Relaxed surfaces of VMg4O5 (I4/m)

Miller indices refer to the conventional cell with roughly a = 6.7 Å, c = 4.2 Å. A slab's termination, or an adsorbate's site, needn't be the most stable one. Unless it was free, the lattice is the bulk crystal's, which may come from another functional.

A (001) slab with CO added as an adsorbate (CMg32O41V8), relaxed in r2SCAN+U with the first 20 atoms held:
82
Lattice="9.4642 0 0 0 9.4642 0 0 0 20.9163" pbc="T T F"
V 4.729 0.001 6.006
O 9.461 0.001 5.991
O 6.667 0.961 6.033
O 3.767 1.938 6.034
O 0.959 2.794 6.034
O 7.523 3.77 6.036
O 4.729 4.732 5.989
V 9.463 4.732 6.004
O 1.935 5.694 6.035
O 8.501 6.67 6.034
O 5.691 7.526 6.035
O 2.791 8.503 6.034
Mg 1.891 0.942 6.074
Mg 8.521 1.895 6.074
Mg 5.669 2.838 6.076
Mg 2.836 3.793 6.076
Mg 6.624 5.672 6.074
Mg 3.79 6.626 6.074
Mg 0.938 7.572 6.075
Mg 7.568 8.525 6.074
O 4.729 0 8.12
Mg 6.627 0.944 8.145
Mg 3.784 1.898 8.146
Mg 0.942 2.834 8.145
Mg 7.563 3.788 8.144
O 9.461 4.732 8.113
Mg 1.895 5.678 8.145
Mg 8.518 6.631 8.145
Mg 5.673 7.566 8.145
Mg 2.831 8.52 8.148
V 9.462 0 8.152
O 1.929 0.953 8.164
O 8.508 1.931 8.162
O 5.682 2.801 8.163
O 2.799 3.779 8.163
V 4.729 4.733 8.151
O 6.66 5.686 8.162
O 3.776 6.664 8.164
O 0.951 7.534 8.164
O 7.53 8.511 8.162
O 9.461 0 10.302
Mg 1.895 0.941 10.276
O 6.658 0.953 10.252
O 3.777 1.93 10.254
Mg 8.518 1.898 10.27
O 0.95 2.803 10.251
Mg 5.674 2.834 10.27
Mg 2.831 3.789 10.27
O 7.53 3.778 10.252
O 4.73 4.732 10.301
V 9.461 4.733 10.263
O 1.928 5.685 10.253
Mg 6.627 5.675 10.269
Mg 3.782 6.634 10.276
O 8.505 6.662 10.251
O 5.682 7.535 10.254
Mg 0.943 7.568 10.276
O 2.8 8.511 10.266
Mg 7.565 8.52 10.27
V 4.724 9.462 10.273
Mg 6.628 0.944 12.339
Mg 3.786 1.899 12.338
Mg 0.937 2.839 12.339
Mg 7.568 3.792 12.34
Mg 1.887 5.671 12.339
Mg 8.522 6.624 12.339
Mg 5.677 7.567 12.334
O 4.744 0.007 12.426
V 9.459 0 12.411
O 1.928 0.975 12.377
O 8.499 1.937 12.382
O 5.69 2.796 12.382
O 2.792 3.774 12.382
V 4.73 4.732 12.41
O 9.46 4.728 12.425
O 6.668 5.693 12.381
O 3.776 6.659 12.386
O 0.946 7.519 12.377
Mg 2.818 8.525 12.4
O 7.524 8.503 12.382
C 3.295 8.452 14.737
O 3.858 8.347 15.711

A (001) slab with H2O added as an adsorbate (H2Mg32O41V8), relaxed in r2SCAN+U with the first 20 atoms held:
83
Lattice="9.4642 0 0 0 9.4642 0 0 0 20.9163" pbc="T T F"
V 4.729 0.001 6.006
O 9.461 0.001 5.991
O 6.667 0.961 6.033
O 3.767 1.938 6.034
O 0.959 2.794 6.034
O 7.523 3.77 6.036
O 4.729 4.732 5.989
V 9.463 4.732 6.004
O 1.935 5.694 6.035
O 8.501 6.67 6.034
O 5.691 7.526 6.035
O 2.791 8.503 6.034
Mg 1.891 0.942 6.074
Mg 8.521 1.895 6.074
Mg 5.669 2.838 6.076
Mg 2.836 3.793 6.076
Mg 6.624 5.672 6.074
Mg 3.79 6.626 6.074
Mg 0.938 7.572 6.075
Mg 7.568 8.525 6.074
O 4.728 0.001 8.114
Mg 6.627 0.945 8.143
Mg 3.783 1.9 8.147
Mg 0.943 2.836 8.145
Mg 7.564 3.789 8.144
O 9.463 4.734 8.112
Mg 8.518 6.631 8.144
Mg 5.672 7.566 8.146
Mg 2.831 8.519 8.146
V 9.462 0 8.151
O 1.928 0.954 8.163
O 8.509 1.932 8.162
O 5.681 2.802 8.162
O 2.797 3.781 8.166
V 4.727 4.733 8.153
Mg 1.896 5.676 8.151
O 6.658 5.686 8.162
O 3.774 6.662 8.166
O 0.951 7.532 8.166
O 7.53 8.512 8.162
O 7.527 3.78 10.248
V 4.73 0.002 10.263
O 9.459 0.004 10.298
Mg 1.894 0.944 10.269
O 6.659 0.955 10.251
O 3.775 1.934 10.255
Mg 8.516 1.899 10.267
O 0.954 2.803 10.255
Mg 5.674 2.833 10.267
Mg 2.826 3.793 10.284
O 4.72 4.734 10.306
V 9.461 4.733 10.264
O 1.93 5.683 10.282
Mg 6.629 5.679 10.266
Mg 3.779 6.63 10.285
O 8.504 6.664 10.252
O 5.681 7.534 10.252
Mg 0.94 7.564 10.276
O 2.8 8.51 10.255
Mg 7.564 8.522 10.268
Mg 6.626 0.944 12.339
Mg 3.793 1.884 12.341
Mg 0.925 2.825 12.333
Mg 7.574 3.79 12.336
Mg 8.515 6.628 12.342
Mg 5.673 7.581 12.338
Mg 2.832 8.532 12.336
O 4.732 0.011 12.425
V 9.456 0.001 12.409
O 1.932 0.956 12.378
O 8.494 1.937 12.377
O 5.697 2.799 12.38
O 2.803 3.737 12.423
V 4.758 4.728 12.4
O 9.443 4.72 12.408
Mg 1.836 5.7 12.427
O 6.667 5.692 12.381
O 3.793 6.687 12.409
O 0.946 7.547 12.368
O 7.519 8.505 12.38
H 2.642 4.558 14.188
H 3.106 6 14.426
O 2.337 5.419 14.547
